Relaxed structures: P3121 GaPO4(0001) on C2/c Ta2O5(100)

4 cells of GaPO4(0001) on 3 of Ta2O5(100), with [1-210] along [010]; the film is strained by −0.1% and −1.4% in the plane and +0.8% along its normal. The learned potential PET-MAD placed the film on the substrate, for up to three pairs of terminations. DFT then relaxed up to 6 Å on each side of the interface, with the rest of the substrate held and the rest of the film rigid, and the same atoms of each slab alone.

The interface (24 Ga, 186 O, 24 P and 36 Ta atoms), relaxed in r2SCAN+rVV10:
270
Lattice="4.8378 0 0 0 16.5326 0 0 0 53.76" pbc="T T F"
O 4.69 2.388 6.778
O 0.137 5.141 6.78
O 4.69 7.898 6.778
O 0.137 10.652 6.78
O 4.69 13.409 6.778
O 0.137 16.163 6.78
Ta 3.755 0.892 7.586
O 2.269 2.119 7.593
Ta 1.074 3.646 7.587
O 2.556 4.876 7.592
Ta 3.755 6.403 7.586
O 2.269 7.63 7.593
Ta 1.074 9.157 7.587
O 2.556 10.387 7.592
Ta 3.755 11.914 7.586
O 2.269 13.141 7.593
Ta 1.074 14.668 7.587
O 2.556 15.898 7.592
O 4.342 0.986 9.381
O 0.492 3.737 9.383
O 4.342 6.497 9.381
O 0.492 9.248 9.383
O 4.342 12.008 9.381
O 0.492 14.759 9.383
O 2.139 0.108 10.721
O 2.699 2.864 10.72
O 2.139 5.619 10.721
O 2.699 8.375 10.72
O 2.139 11.13 10.721
O 2.699 13.886 10.72
Ta 3.644 1.339 11.115
Ta 1.195 4.095 11.115
Ta 3.644 6.85 11.115
Ta 1.195 9.606 11.115
Ta 3.644 12.361 11.115
Ta 1.195 15.117 11.115
O 0.348 2.291 11.929
O 4.49 5.046 11.929
O 0.348 7.802 11.929
O 4.49 10.557 11.929
O 0.348 13.312 11.929
O 4.49 16.068 11.929
O 2.767 1.221 13.033
O 2.071 3.976 13.033
O 2.767 6.731 13.033
O 2.071 9.487 13.033
O 2.767 12.242 13.033
O 2.071 14.998 13.033
Ta 1.231 2.188 13.851
Ta 3.607 4.943 13.851
Ta 1.231 7.699 13.851
Ta 3.607 10.454 13.851
Ta 1.231 13.21 13.851
Ta 3.607 15.965 13.851
O 0.273 0.659 14.236
O 4.565 3.414 14.236
O 0.273 6.17 14.236
O 4.565 8.925 14.236
O 0.273 11.681 14.236
O 4.565 14.436 14.236
O 1.959 2.548 15.581
O 2.879 5.304 15.581
O 1.959 8.059 15.581
O 2.879 10.815 15.581
O 1.959 13.57 15.581
O 2.879 16.325 15.581
O 4.565 1.682 16.926
O 0.273 4.437 16.926
O 4.565 7.193 16.926
O 0.273 9.948 16.926
O 4.565 12.704 16.926
O 0.273 15.459 16.926
Ta 3.607 0.153 17.312
Ta 1.231 2.908 17.312
Ta 3.607 5.664 17.312
Ta 1.231 8.419 17.312
Ta 3.607 11.175 17.312
Ta 1.231 13.93 17.312
O 2.071 1.12 18.129
O 2.767 3.876 18.129
O 2.071 6.631 18.129
O 2.767 9.387 18.129
O 2.071 12.142 18.129
O 2.767 14.897 18.129
O 4.498 0.061 19.246
O 0.359 2.793 19.228
O 4.503 5.562 19.231
O 4.476 11.078 19.245
O 0.346 13.835 19.219
O 0.352 8.322 19.271
Ta 3.624 3.783 19.985
Ta 1.19 12.016 20.015
Ta 3.631 14.787 20.008
Ta 1.185 1.036 20.085
Ta 1.176 6.547 20.117
Ta 3.667 9.281 20.121
O 2.711 2.239 20.433
O 2.121 10.502 20.433
O 2.696 13.267 20.434
O 2.153 16.031 20.433
O 2.168 5.001 20.451
O 2.702 7.753 20.459
O 4.48 4.091 21.68
O 0.481 12.412 21.749
O 4.422 15.095 21.748
O 0.521 6.824 21.843
O 0.549 1.388 21.862
O 4.273 9.678 21.86
O 2.65 0.259 23.116
O 2.604 5.749 23.252
O 2.145 8.598 23.302
O 2.335 3.008 23.437
Ta 3.737 4.286 23.364
O 2.587 11.425 23.424
O 2.05 14.266 23.392
Ta 1.197 12.601 23.467
Ta 3.755 15.299 23.463
Ta 1.276 1.399 23.629
Ta 1.151 6.98 23.718
Ta 3.619 9.678 23.713
O 4.59 8.168 24.216
O 0.112 5.4 24.275
O 4.338 13.637 24.309
O 0.149 16.478 24.294
O 0.109 11.14 24.417
O 4.784 2.737 24.475
O 2.456 1.344 25.568
O 1.64 6.984 25.746
O 3.019 9.673 25.67
Ga 4.361 12.394 25.699
O 1.34 12.971 25.904
Ga 0.325 3.211 26.172
O 1.417 4.59 26.35
O 1.791 15.439 26.435
P 1.145 6.031 26.822
P 1.182 14.191 26.914
P 2.763 1.794 26.963
O 3.54 3.133 26.991
P 2.937 10.22 27.074
O 3.537 11.647 27.08
O 4.438 14.205 27.145
O 4.492 6.245 27.175
O 1.301 2.119 27.53
O 1.47 10.323 27.472
O 3.562 0.896 27.958
O 3.723 9.392 28.124
O 1.871 6.158 28.15
O 1.707 13.688 28.278
Ga 3.558 5.951 28.722
Ga 3.433 13.998 28.706
Ga 0.251 1.368 28.945
Ga 0.505 9.761 28.906
O 1.343 0.034 29.503
O 3.898 4.306 29.459
O 1.399 8.308 29.524
O 3.931 12.455 29.5
O 0.67 2.62 30.219
O 3.279 15.156 30.158
O 3.322 6.864 30.292
O 0.798 10.882 30.322
P 4.734 3.878 30.668
P 2.343 7.984 30.677
P 4.786 12.1 30.701
P 2.318 16.244 30.65
O 3.277 0.871 31.079
O 0.859 5.004 31.079
O 3.277 9.138 31.079
O 0.859 13.271 31.079
O 3.873 3.518 31.886
O 1.454 7.651 31.886
O 3.873 11.784 31.886
O 1.454 15.917 31.886
Ga 3.219 1.961 32.548
Ga 0.8 6.094 32.548
Ga 3.219 10.227 32.548
Ga 0.8 14.36 32.548
O 1.536 2.198 33.196
O 3.955 6.331 33.196
O 1.536 10.464 33.196
O 3.955 14.598 33.196
O 4.172 1.368 33.996
O 1.753 5.501 33.996
O 4.172 9.634 33.996
O 1.753 13.767 33.996
P 0.801 1.577 34.389
P 3.22 5.71 34.389
P 0.801 9.843 34.389
P 3.22 13.976 34.389
O 1.355 0.2 34.776
O 3.774 4.333 34.776
O 1.355 8.466 34.776
O 3.774 12.6 34.776
O 0.965 2.504 35.599
O 3.384 6.637 35.599
O 0.965 10.771 35.599
O 3.384 14.904 35.599
Ga 4.751 3.838 36.244
Ga 2.332 7.971 36.244
Ga 4.751 12.104 36.244
Ga 2.332 16.237 36.244
O 3.369 1.037 36.906
O 0.95 5.17 36.906
O 3.369 9.303 36.906
O 0.95 13.436 36.906
O 3.765 3.357 37.709
O 1.346 7.49 37.709
O 3.765 11.623 37.709
O 1.346 15.757 37.709
P 3.208 1.98 38.103
P 0.789 6.113 38.103
P 3.208 10.246 38.103
P 0.789 14.379 38.103
O 1.733 2.143 38.482
O 4.152 6.276 38.482
O 1.733 10.41 38.482
O 4.152 14.543 38.482
O 3.943 1.406 39.317
O 1.524 5.54 39.317
O 3.943 9.673 39.317
O 1.524 13.806 39.317
Ga 0.799 1.582 39.951
Ga 3.218 5.715 39.951
Ga 0.799 9.848 39.951
Ga 3.218 13.981 39.951
O 1.512 0.036 40.585
O 3.931 4.169 40.585
O 1.512 8.303 40.585
O 3.931 12.436 40.585
O 0.815 2.633 41.448
O 3.234 6.766 41.448
O 0.815 10.9 41.448
O 3.234 15.033 41.448
P 4.779 3.836 41.815
P 2.36 7.969 41.815
P 4.779 12.102 41.815
P 2.36 16.235 41.815
O 0.852 4.998 42.184
O 0.852 13.264 42.184
O 3.22 0.863 42.341
O 3.22 9.129 42.341
O 3.855 3.51 42.982
O 1.422 7.596 42.991
O 3.855 11.777 42.982
O 1.422 15.863 42.991
Ga 0.784 6.043 43.665
Ga 0.784 14.31 43.665
Ga 3.253 2.053 43.86
Ga 3.253 10.32 43.86
O 3.898 6.194 44.378
O 3.898 14.461 44.378
O 1.528 2.044 44.461
O 1.528 10.31 44.461
O 1.701 5.21 44.991
O 1.701 13.476 44.991
O 4.256 0.872 45.08
O 4.256 9.138 45.08
P 3.17 5.113 45.443
P 3.17 13.379 45.443
O 3.699 3.739 45.501
O 3.699 12.006 45.501
P 0.942 1.287 45.677
Ga 3.343 7.633 45.701
O 1.59 8.118 45.708
P 0.942 9.554 45.677
Ga 3.343 15.899 45.701
O 1.59 16.384 45.708
O 3.378 6.061 46.681
O 3.378 14.328 46.681
O 0.825 1.937 46.969
O 0.825 10.203 46.969

The strained slab of P3121 GaPO4(0001) alone (24 Ga, 96 O and 24 P atoms), relaxed in r2SCAN+rVV10:
144
Lattice="4.8378 0 0 0 16.5326 0 0 0 34.56" pbc="T T F"
O 3.232 1.647 6.553
O 3.232 9.913 6.553
O 0.895 5.834 6.883
O 0.895 14.1 6.883
P 3.312 2.317 7.836
O 3.948 3.76 7.799
Ga 0.861 4.241 7.84
P 3.312 10.583 7.837
O 3.948 12.026 7.799
Ga 0.86 12.508 7.84
P 0.68 6.756 8.129
O 1.187 8.148 8.085
P 0.679 15.022 8.129
O 1.186 16.414 8.085
O 1.779 2.721 8.411
O 1.779 10.987 8.41
O 4.053 6.662 8.581
O 4.052 14.928 8.581
O 3.884 1.579 9.07
O 3.883 9.845 9.07
O 1.419 5.669 9.18
O 1.419 13.935 9.18
Ga 0.796 1.46 9.61
Ga 0.796 9.726 9.609
Ga 3.141 5.798 9.899
Ga 3.141 14.064 9.899
O 3.847 4.256 10.516
O 3.847 12.522 10.516
O 1.455 0.074 10.564
O 1.455 8.34 10.564
O 0.758 2.665 11.148
O 0.757 10.932 11.148
O 3.238 6.806 11.385
O 3.238 15.072 11.385
P 4.76 3.831 11.691
P 4.76 12.097 11.691
P 2.345 7.992 11.75
P 2.345 16.259 11.75
O 3.281 0.862 12.122
O 0.863 4.995 12.122
O 3.281 9.128 12.122
O 0.863 13.261 12.122
O 3.877 3.508 12.929
O 1.458 7.641 12.929
O 3.877 11.775 12.929
O 1.458 15.908 12.929
Ga 3.223 1.951 13.591
Ga 0.804 6.084 13.591
Ga 3.223 10.217 13.591
Ga 0.804 14.351 13.591
O 1.54 2.189 14.239
O 3.959 6.322 14.239
O 1.54 10.455 14.239
O 3.959 14.588 14.239
O 4.176 1.359 15.039
O 1.757 5.492 15.039
O 4.176 9.625 15.039
O 1.757 13.758 15.039
P 0.804 1.567 15.432
P 3.223 5.7 15.432
P 0.804 9.834 15.432
P 3.223 13.967 15.432
O 1.359 0.191 15.819
O 3.778 4.324 15.819
O 1.359 8.457 15.819
O 3.778 12.59 15.819
O 0.969 2.495 16.642
O 3.388 6.628 16.642
O 0.969 10.761 16.642
O 3.388 14.894 16.642
Ga 4.755 3.828 17.287
Ga 2.336 7.961 17.287
Ga 4.755 12.095 17.287
Ga 2.336 16.228 17.287
O 3.373 1.027 17.949
O 0.954 5.16 17.949
O 3.373 9.294 17.949
O 0.954 13.427 17.949
O 3.769 3.348 18.752
O 1.35 7.481 18.752
O 3.769 11.614 18.752
O 1.35 15.747 18.752
P 3.212 1.97 19.146
P 0.793 6.104 19.146
P 3.212 10.237 19.146
P 0.793 14.37 19.146
O 1.737 2.134 19.525
O 4.156 6.267 19.525
O 1.737 10.4 19.525
O 4.156 14.533 19.525
O 3.947 1.397 20.36
O 1.528 5.53 20.36
O 3.947 9.663 20.36
O 1.528 13.796 20.36
Ga 0.803 1.572 20.994
Ga 3.222 5.705 20.994
Ga 0.803 9.839 20.994
Ga 3.222 13.972 20.994
O 1.516 0.027 21.628
O 3.935 4.16 21.628
O 1.516 8.293 21.628
O 3.935 12.426 21.628
O 0.819 2.624 22.491
O 3.238 6.757 22.491
O 0.819 10.89 22.491
O 3.238 15.024 22.491
P 4.783 3.826 22.858
P 2.364 7.959 22.858
P 4.783 12.093 22.858
P 2.364 16.226 22.858
O 0.856 4.989 23.227
O 0.856 13.255 23.227
O 3.224 0.853 23.384
O 3.224 9.12 23.384
O 3.858 3.501 24.025
O 1.426 7.587 24.034
O 3.858 11.767 24.025
O 1.426 15.853 24.034
Ga 0.788 6.034 24.708
Ga 0.788 14.3 24.708
Ga 3.256 2.044 24.903
Ga 3.256 10.31 24.903
O 3.902 6.185 25.421
O 3.902 14.451 25.421
O 1.531 2.034 25.504
O 1.531 10.301 25.504
O 1.705 5.201 26.034
O 1.705 13.467 26.034
O 4.26 0.863 26.123
O 4.26 9.129 26.123
O 3.703 3.73 26.544
P 3.174 5.104 26.486
O 3.703 11.996 26.544
P 3.174 13.37 26.486
P 0.946 1.278 26.72
Ga 3.347 7.623 26.744
P 0.946 9.544 26.72
Ga 3.347 15.89 26.744
O 1.594 8.108 26.751
O 1.594 16.375 26.751
O 3.382 6.052 27.724
O 3.382 14.318 27.724
O 0.829 1.927 28.012
O 0.829 10.194 28.012
